Relaxed surfaces of SMg5Se4 (R-3m)

Miller indices refer to the conventional cell with roughly a = 3.8 Å, c = 46.8 Å. A slab's termination, or an adsorbate's site, needn't be the most stable one. Unless it was free, the lattice is the bulk crystal's, which may come from another functional.

A (1 0 -1 10) slab (20 Mg, 4 S and 16 Se atoms), relaxed in r2SCAN:
40
Lattice="3.8318 0 0 0 19.1602 0 0 0 22.5548" pbc="T T F"
Se 1.916 1.877 7.047
Se 1.916 5.772 7.045
Se 1.916 9.662 7.081
Se 1.916 17.159 7.12
Mg 0 3.83 7.308
Mg 0 7.716 7.331
S 1.916 13.443 7.308
Mg 0 19.096 7.333
Mg 0 11.604 7.419
Mg 0 15.25 7.474
Mg 1.916 1.89 9.772
Mg 1.916 5.752 9.781
Mg 1.916 9.614 9.819
Se 0 3.824 9.925
Mg 1.916 13.488 9.883
Mg 1.916 17.158 9.868
Se 0 19.107 9.946
Se 0 7.681 9.956
Se 0 11.533 10.015
S 0 15.338 9.996
Se 1.916 1.88 12.54
Se 1.916 5.732 12.599
Se 1.916 9.589 12.63
Se 1.916 13.466 12.609
S 1.916 17.235 12.559
Mg 0 3.798 12.736
Mg 0 15.415 12.687
Mg 0 19.085 12.672
Mg 0 7.66 12.774
Mg 0 11.523 12.783
Mg 1.916 1.808 15.136
Mg 1.916 17.323 15.081
Mg 1.916 5.697 15.224
Mg 1.916 9.583 15.247
Mg 1.916 13.477 15.222
S 0 19.13 15.247
Se 0 15.414 15.435
Se 0 3.75 15.474
Se 0 7.641 15.51
Se 0 11.535 15.508

A (10-17) slab (40 Mg, 8 S and 32 Se atoms), relaxed in r2SCAN:
80
Lattice="7.6637 0 0 -1.9159 17.4559 0 0 0 26.2165" pbc="T T F"
S -0.003 0.414 7.183
Se 3.83 3.542 7.597
Mg 1.628 2.077 7.745
Mg 6.032 2.078 7.744
Se -0.001 4.081 7.71
Mg 1.942 5.744 8.229
Mg 5.723 5.746 8.229
Se 3.832 7.55 8.226
Se 0.002 7.67 8.238
Mg 1.903 9.487 8.792
Mg 5.76 9.483 8.793
Se -0.008 11.415 8.815
Se 3.835 11.361 8.789
Mg 1.914 13.24 9.355
Mg 5.751 13.268 9.36
Se 0.049 15.174 9.406
Se 3.791 15.153 9.399
Mg 5.749 17.036 9.494
Mg 1.918 16.993 10.057
S 1.959 1.477 10.181
S 5.698 1.468 10.177
Mg 3.831 3.249 10.351
Mg 0.002 3.338 10.525
Se 1.945 5.207 10.78
Se 5.719 5.203 10.778
Mg 0 7.17 10.915
Mg 3.833 7.146 11.048
Se 1.922 9.03 11.371
Se 5.741 9.028 11.371
Mg 0.001 10.974 11.526
Mg 3.83 10.966 11.507
Se 5.744 12.835 11.944
Se 1.921 12.837 11.957
Mg -0.015 14.784 12.081
Mg 3.848 14.783 12.082
Se 5.747 16.668 12.428
Se 1.917 16.663 12.598
Mg 1.88 1.141 12.754
Mg 5.783 1.141 12.755
S -0.001 2.95 13.091
S 3.833 2.938 13.125
Mg 1.952 4.747 13.462
Mg 5.713 4.747 13.461
Se -0.001 6.681 13.619
Se 3.833 6.676 13.788
Mg 1.931 8.56 14.136
Mg 5.731 8.561 14.135
Se -0.005 10.507 14.26
Se 3.836 10.509 14.272
Mg 1.914 12.37 14.691
Mg 5.749 12.377 14.709
Se -0.006 14.314 14.845
Se 3.838 14.316 14.846
Mg 5.747 16.198 15.168
Mg 1.916 16.174 15.302
Se 1.887 0.681 15.437
Se 5.776 0.685 15.438
Mg 3.83 2.55 15.691
Mg 0.001 2.639 15.865
S 1.873 4.411 16.036
S 5.798 4.42 16.04
Mg -0.003 6.351 16.16
Mg 3.831 6.308 16.722
Se 1.867 8.17 16.81
Se 5.789 8.191 16.818
Mg 0.002 10.103 16.861
Mg 3.829 10.076 16.856
Se 1.924 11.929 17.402
Se 5.745 11.983 17.428
Mg 0.013 13.857 17.425
Mg 3.819 13.861 17.424
Mg 1.89 0.144 17.988
Mg 5.773 0.142 17.988
Se 1.914 15.674 17.978
Se 5.748 15.794 17.991
Se 3.833 1.807 18.507
Mg 2.204 3.811 18.472
Mg 5.463 3.81 18.472
Se 0.002 2.346 18.619
S 3.834 5.474 19.034
